Relaxed point defects in TeSn2Se (R3m)

Each is one defect in a periodic cell, named by the atoms that it adds and removes. Nearby atoms may have rearranged, and its site needn't be the most stable one. Unless it was free, the lattice is the bulk crystal's, which may come from another functional.

One interstitial Sn atom (Se12Sn25Te12, charge +1, atomic moments summing to 0.6 μB), loosely relaxed in r2SCAN+rVV10:
49
Lattice="-8.7031 2.5124 -7.1814 -2.1758 -8.7933 -7.1814 -10.8789 1.2562 7.1814" pbc="T T T"
Se -10.792 -3.73 -10.897
Sn -6.546 -6.28 -9.256
Sn -8.71 -2.536 -9.255
Sn -10.887 -6.282 -9.168
Sn -13.117 -2.564 -9.225
Te -8.786 -5.068 -7.283
Te -17.293 -4.924 -7.308
Te -10.847 -1.268 -7.266
Te -13.057 -5.081 -7.23
Sn -4.37 -7.556 -5.379
Sn -8.779 -7.539 -5.389
Sn -10.918 -3.836 -5.393
Sn -6.612 -3.813 -5.413
Sn -19.507 -3.726 -5.384
Sn -15.254 -3.728 -5.36
Sn -13.05 -0.002 -5.365
Sn -8.736 -0.003 -5.386
Se -10.926 -6.313 -3.744
Se -6.498 -6.224 -3.733
Se -17.459 -2.541 -3.744
Se -13.028 -2.484 -3.708
Se -8.633 -2.503 -3.727
Se -15.191 1.272 -3.716
Se -10.867 1.266 -3.732
Se -6.452 1.308 -3.714
Se -15.158 -5.981 -3.555
Se -4.734 -2.735 -3.586
Sn -13.073 -4.971 -2.06
Sn -8.606 -4.971 -2.097
Sn -15.2 -1.244 -2.095
Sn -10.908 -1.232 -2.114
Sn -17.368 2.469 -2.062
Sn -13.052 2.476 -2.119
Sn -6.6 -1.282 -2.05
Sn -2.076 -1.182 -1.537
Te -13.08 -0.013 -0.436
Te -6.48 -3.742 -0.171
Te -12.967 -7.481 -0.082
Te -15.225 -3.758 -0.104
Te -10.739 -3.722 -0.126
Te -17.401 -0.004 -0.108
Te -4.35 0.035 -0.072
Te -8.752 0.03 -0.05
Sn -12.99 -2.876 1.571
Sn -15.525 1.488 1.569
Sn -8.679 -2.545 1.825
Sn -10.781 1.306 1.777
Sn -13.361 -0.174 2.756
Se -10.573 -1.341 3.615

Se in place of one Sn atom (Se13Sn23Te12, charge +2), loosely relaxed in r2SCAN+rVV10:
48
Lattice="-8.7031 2.5124 -7.1814 -2.1758 -8.7933 -7.1814 -10.8789 1.2562 7.1814" pbc="T T T"
Se -10.903 -3.708 -10.777
Sn -10.901 -6.294 -9.271
Sn -6.601 -6.319 -9.318
Sn -8.759 -2.576 -9.327
Sn -13.031 -2.568 -9.227
Te -17.319 -5.007 -7.326
Te -13.014 -5.006 -7.235
Te -8.648 -4.996 -7.222
Te -10.808 -1.217 -7.195
Se -19.739 -3.912 -5.937
Sn -8.761 -7.575 -5.462
Sn -10.935 -3.811 -5.465
Sn -6.569 -3.804 -5.465
Sn -13.092 -0.042 -5.514
Sn -15.293 -3.763 -5.409
Sn -4.446 -7.509 -5.345
Sn -8.726 -0.088 -5.348
Se -10.83 -6.246 -3.653
Se -6.418 -6.275 -3.588
Se -15.146 -6.226 -3.607
Se -17.371 -2.498 -3.63
Se -13.004 -2.544 -3.593
Se -8.654 -2.417 -3.578
Se -4.179 -2.42 -3.615
Se -6.491 1.171 -3.567
Se -15.226 1.325 -3.596
Se -10.8 1.337 -3.626
Sn -8.776 -5.052 -2.161
Sn -13.099 -5.039 -2.109
Sn -15.307 -1.3 -2.083
Sn -10.98 -1.281 -2.062
Sn -2.202 -1.285 -2.095
Sn -13.133 2.448 -2.064
Sn -17.439 2.467 -2.117
Sn -6.559 -1.23 -2.03
Te -10.812 -3.658 -0.181
Te -15.195 -3.743 -0.055
Te -13.017 0.028 -0.057
Te -8.667 0.027 -0.056
Te -12.957 -7.495 -0.033
Te -6.506 -3.769 -0.017
Te -17.381 0.023 -0.048
Te -4.287 0.031 -0.012
Sn -13.108 -2.587 1.726
Sn -8.725 -2.579 1.75
Sn -15.324 1.232 1.732
Sn -10.937 1.221 1.748
Se -10.789 -1.215 3.566

Se in place of one Sn atom (Se13Sn23Te12, charge +1, atomic moments summing to 0.7 μB), loosely relaxed in r2SCAN+rVV10:
48
Lattice="-8.7031 2.5124 -7.1814 -2.1758 -8.7933 -7.1814 -10.8789 1.2562 7.1814" pbc="T T T"
Se -10.929 -3.659 -10.752
Sn -10.893 -6.291 -9.288
Sn -6.596 -6.325 -9.304
Sn -8.764 -2.563 -9.309
Sn -13.053 -2.549 -9.244
Te -17.271 -5.034 -7.348
Te -12.998 -5 -7.253
Te -8.639 -4.988 -7.226
Te -15.207 -1.251 -7.159
Te -10.824 -1.22 -7.183
Se -19.835 -3.918 -5.866
Sn -8.745 -7.574 -5.459
Sn -10.928 -3.8 -5.46
Sn -6.57 -3.803 -5.467
Sn -13.097 -0.041 -5.464
Sn -15.298 -3.789 -5.436
Sn -4.426 -7.533 -5.348
Sn -8.737 -0.067 -5.349
Se -15.161 -6.255 -3.615
Se -6.425 -6.261 -3.607
Se -10.823 -6.243 -3.634
Se -17.386 -2.504 -3.631
Se -13.004 -2.538 -3.603
Se -8.64 -2.434 -3.592
Se -4.186 -2.42 -3.629
Se -6.459 1.149 -3.563
Se -15.219 1.317 -3.608
Se -10.747 1.344 -3.637
Sn -8.759 -5.062 -2.137
Sn -13.096 -5.042 -2.119
Sn -15.321 -1.306 -2.095
Sn -10.965 -1.289 -2.051
Sn -2.207 -1.288 -2.113
Sn -6.554 -1.248 -2.05
Sn -17.436 2.476 -2.123
Sn -13.125 2.464 -2.042
Te -10.82 -3.651 -0.176
Te -15.192 -3.747 -0.055
Te -17.376 0.027 -0.052
Te -13.006 0.029 -0.066
Te -8.65 0.035 -0.069
Te -13.009 -7.509 -0.015
Te -4.289 0.022 0.003
Sn -13.097 -2.58 1.716
Sn -8.739 -2.571 1.736
Sn -15.31 1.248 1.713
Sn -10.933 1.221 1.737
Se -10.826 -1.212 3.559

Te in place of one Sn atom (Se12Sn23Te13, charge +2), loosely relaxed in r2SCAN+rVV10:
48
Lattice="-8.7031 2.5124 -7.1814 -2.1758 -8.7933 -7.1814 -10.8789 1.2562 7.1814" pbc="T T T"
Se -10.868 -3.728 -10.785
Sn -10.912 -6.306 -9.26
Sn -6.572 -6.307 -9.288
Sn -8.74 -2.551 -9.291
Sn -13.084 -2.55 -9.236
Te -17.303 -5.004 -7.285
Te -13.03 -5.01 -7.242
Te -8.658 -5 -7.234
Te -10.817 -1.231 -7.226
Te -19.652 -3.823 -5.6
Sn -8.778 -7.569 -5.459
Sn -10.937 -3.828 -5.464
Sn -6.581 -3.81 -5.475
Sn -13.097 -0.04 -5.484
Sn -4.453 -7.521 -5.388
Sn -15.272 -3.782 -5.405
Sn -8.736 -0.098 -5.391
Se -10.842 -6.257 -3.651
Se -17.408 -2.511 -3.69
Se -6.443 -6.252 -3.602
Se -15.172 -6.236 -3.632
Se -13.002 -2.489 -3.62
Se -8.643 -2.448 -3.596
Se -4.205 -2.428 -3.585
Se -6.495 1.219 -3.584
Se -15.181 1.296 -3.625
Se -10.816 1.311 -3.645
Sn -8.76 -5.058 -2.151
Sn -13.102 -5.03 -2.122
Sn -15.275 -1.289 -2.098
Sn -10.948 -1.264 -2.115
Sn -2.214 -1.287 -2.083
Sn -17.431 2.459 -2.125
Sn -13.094 2.452 -2.113
Sn -6.572 -1.283 -2.047
Te -6.495 -3.758 -0.062
Te -15.191 -3.737 -0.063
Te -10.804 -3.667 -0.126
Te -17.367 0.023 -0.057
Te -13.053 0.003 -0.076
Te -8.68 0.019 -0.062
Te -12.974 -7.496 -0.011
Te -4.303 0.038 -0.045
Sn -13.106 -2.559 1.745
Sn -15.294 1.218 1.745
Sn -10.959 1.203 1.739
Sn -8.733 -2.552 1.767
Se -10.814 -1.227 3.543

Te in place of one Sn atom (Se12Sn23Te13, charge +1, atomic moments summing to 0.7 μB), loosely relaxed in r2SCAN+rVV10:
48
Lattice="-8.7031 2.5124 -7.1814 -2.1758 -8.7933 -7.1814 -10.8789 1.2562 7.1814" pbc="T T T"
Se -10.98 -3.604 -10.703
Sn -10.918 -6.301 -9.278
Sn -6.567 -6.324 -9.277
Sn -8.775 -2.527 -9.275
Sn -13.111 -2.511 -9.241
Te -17.241 -5.062 -7.371
Te -13.007 -4.999 -7.267
Te -8.651 -4.995 -7.242
Te -10.827 -1.224 -7.207
Sn -8.758 -7.575 -5.459
Te -19.734 -3.852 -5.533
Sn -10.936 -3.811 -5.46
Sn -6.58 -3.807 -5.478
Sn -4.422 -7.54 -5.387
Sn -15.305 -3.807 -5.446
Sn -8.739 -0.075 -5.385
Sn -13.113 -0.038 -5.438
Se -17.407 -2.516 -3.669
Se -10.743 1.299 -3.671
Se -15.172 -6.268 -3.634
Se -10.827 -6.25 -3.639
Se -6.441 -6.244 -3.629
Se -12.999 -2.495 -3.63
Se -8.618 -2.462 -3.603
Se -4.21 -2.416 -3.598
Se -6.449 1.159 -3.568
Se -15.177 1.292 -3.64
Sn -8.748 -5.073 -2.126
Sn -13.099 -5.031 -2.125
Sn -15.304 -1.297 -2.108
Sn -10.942 -1.286 -2.085
Sn -6.557 -1.298 -2.062
Sn -2.203 -1.276 -2.096
Sn -17.421 2.472 -2.126
Sn -13.094 2.469 -2.077
Te -15.181 -3.74 -0.068
Te -10.835 -3.682 -0.126
Te -17.352 0.025 -0.075
Te -13.017 0.008 -0.103
Te -8.666 0.027 -0.085
Te -12.981 -7.51 -0.026
Te -6.528 -3.748 0.013
Te -4.297 0.026 -0.022
Sn -13.104 -2.547 1.742
Sn -15.278 1.232 1.711
Sn -10.948 1.207 1.72
Sn -8.756 -2.56 1.754
Se -10.85 -1.206 3.544

Sn in place of one Se atom (Se11Sn25Te12, charge -2), loosely relaxed in r2SCAN+rVV10:
48
Lattice="-8.7031 2.5124 -7.1814 -2.1758 -8.7933 -7.1814 -10.8789 1.2562 7.1814" pbc="T T T"
Se -10.824 -3.732 -10.824
Sn -10.913 -6.301 -9.263
Sn -6.566 -6.303 -9.284
Sn -13.098 -2.54 -9.259
Sn -8.738 -2.54 -9.282
Te -13.029 -4.997 -7.251
Te -8.66 -4.999 -7.253
Te -10.827 -1.223 -7.296
Te -17.36 -5.012 -7.247
Sn -4.412 -7.566 -5.468
Sn -6.553 -3.786 -5.451
Sn -8.759 -0.048 -5.472
Sn -8.808 -7.535 -5.406
Sn -10.928 -3.856 -5.417
Sn -19.614 -3.785 -5.419
Sn -15.31 -3.811 -5.436
Sn -13.096 -0.024 -5.431
Se -15.188 -6.264 -3.67
Sn -10.874 -6.279 -3.695
Se -17.428 -2.526 -3.709
Se -6.458 -6.245 -3.646
Se -8.647 -2.472 -3.64
Se -4.313 -2.49 -3.65
Se -12.997 -2.448 -3.634
Se -15.141 1.274 -3.639
Se -10.791 1.311 -3.629
Se -6.468 1.288 -3.637
Sn -13.09 -5.093 -2.141
Sn -8.766 -5.059 -2.117
Sn -10.916 -1.273 -2.091
Sn -6.569 -1.288 -2.079
Sn -17.477 2.506 -2.137
Sn -13.088 2.485 -2.092
Sn -2.234 -1.291 -2.044
Sn -15.191 -1.238 -2.045
Te -13.08 -0.01 -0.154
Te -13.022 -7.525 -0.098
Te -10.849 -3.737 -0.069
Te -8.661 0.007 -0.072
Te -4.296 0.027 -0.118
Te -15.216 -3.741 -0.039
Te -6.444 -3.728 -0.01
Te -17.384 0.006 -0.047
Sn -8.776 -2.57 1.741
Sn -13.127 -2.524 1.733
Sn -15.273 1.201 1.729
Sn -10.792 1.296 1.874
Se -10.825 -1.231 3.511

Sn in place of one Se atom (Se11Sn25Te12, charge -1, atomic moments summing to 0.6 μB), relaxed in r2SCAN+rVV10:
48
Lattice="-8.7031 2.5124 -7.1814 -2.1758 -8.7933 -7.1814 -10.8789 1.2562 7.1814" pbc="T T T"
Se -10.819 -3.737 -10.824
Sn -10.907 -6.302 -9.266
Sn -6.56 -6.309 -9.272
Sn -13.097 -2.539 -9.275
Sn -8.739 -2.531 -9.272
Te -13.019 -5.008 -7.262
Te -8.663 -5.001 -7.262
Te -10.837 -1.224 -7.309
Te -17.37 -5.006 -7.25
Sn -4.414 -7.572 -5.474
Sn -8.761 -0.048 -5.475
Sn -8.785 -7.531 -5.408
Sn -19.618 -3.789 -5.411
Sn -15.29 -3.813 -5.44
Sn -10.921 -3.846 -5.424
Sn -6.552 -3.786 -5.448
Sn -13.084 -0.015 -5.417
Sn -10.892 -6.29 -3.708
Se -15.171 -6.248 -3.686
Se -17.394 -2.508 -3.71
Se -4.314 -2.49 -3.651
Se -6.475 -6.253 -3.628
Se -8.659 -2.478 -3.627
Se -13.017 -2.413 -3.64
Se -15.131 1.237 -3.643
Se -10.824 1.291 -3.63
Se -6.471 1.294 -3.638
Sn -13.091 -5.081 -2.124
Sn -8.749 -5.051 -2.078
Sn -15.23 -1.263 -2.082
Sn -10.906 -1.276 -2.08
Sn -6.568 -1.285 -2.093
Sn -17.464 2.502 -2.113
Sn -13.089 2.491 -2.082
Sn -2.223 -1.285 -2.045
Te -13.019 -7.519 -0.09
Te -10.847 -3.747 -0.071
Te -6.472 -3.739 -0.066
Te -13.061 0.001 -0.104
Te -8.661 0.023 -0.075
Te -4.298 0.018 -0.135
Te -15.21 -3.735 -0.021
Te -17.368 0.008 -0.027
Sn -8.77 -2.549 1.743
Sn -13.12 -2.533 1.77
Sn -15.277 1.209 1.769
Sn -10.861 1.261 1.78
Se -10.809 -1.225 3.501

Sn in place of one Te atom (Se12Sn25Te11, charge -2), loosely relaxed in r2SCAN+rVV10:
48
Lattice="-8.7031 2.5124 -7.1814 -2.1758 -8.7933 -7.1814 -10.8789 1.2562 7.1814" pbc="T T T"
Se -10.842 -3.718 -10.814
Sn -10.908 -6.301 -9.266
Sn -6.59 -6.317 -9.275
Sn -8.763 -2.555 -9.276
Sn -13.11 -2.532 -9.307
Te -8.684 -5.013 -7.278
Te -10.86 -1.24 -7.273
Te -17.345 -4.998 -7.24
Te -13.012 -4.993 -7.233
Sn -4.324 -7.663 -5.564
Sn -19.732 -3.856 -5.555
Sn -8.796 0.077 -5.559
Sn -8.735 -7.57 -5.432
Sn -15.283 -3.801 -5.413
Sn -10.917 -3.785 -5.431
Sn -6.522 -3.764 -5.396
Sn -13.126 -0.045 -5.38
Se -4.382 -2.519 -3.714
Se -15.154 1.294 -3.654
Se -10.837 1.277 -3.65
Se -15.174 -6.235 -3.639
Se -10.823 -6.238 -3.64
Se -6.49 -6.237 -3.632
Se -17.312 -2.459 -3.589
Se -12.989 -2.476 -3.649
Se -8.655 -2.482 -3.641
Se -6.467 1.268 -3.633
Sn -8.709 -5.028 -2.102
Sn -15.281 -1.288 -2.071
Sn -10.921 -1.297 -2.114
Sn -6.568 -1.296 -2.127
Sn -13.107 2.493 -2.112
Sn -13.081 -5.176 -1.998
Sn -17.555 2.567 -1.99
Sn -2.017 -1.172 -1.936
Te -15.194 -3.732 -0.057
Te -10.839 -3.729 -0.051
Te -17.357 0.019 -0.062
Te -12.989 0.042 -0.052
Te -8.66 0.028 -0.051
Te -4.338 0.007 -0.086
Te -6.501 -3.75 -0.049
Sn -13.122 -2.523 1.761
Sn -8.752 -2.544 1.77
Sn -15.274 1.203 1.756
Sn -10.914 1.237 1.759
Se -10.819 -1.223 3.542
Sn -10.881 1.256 7.06
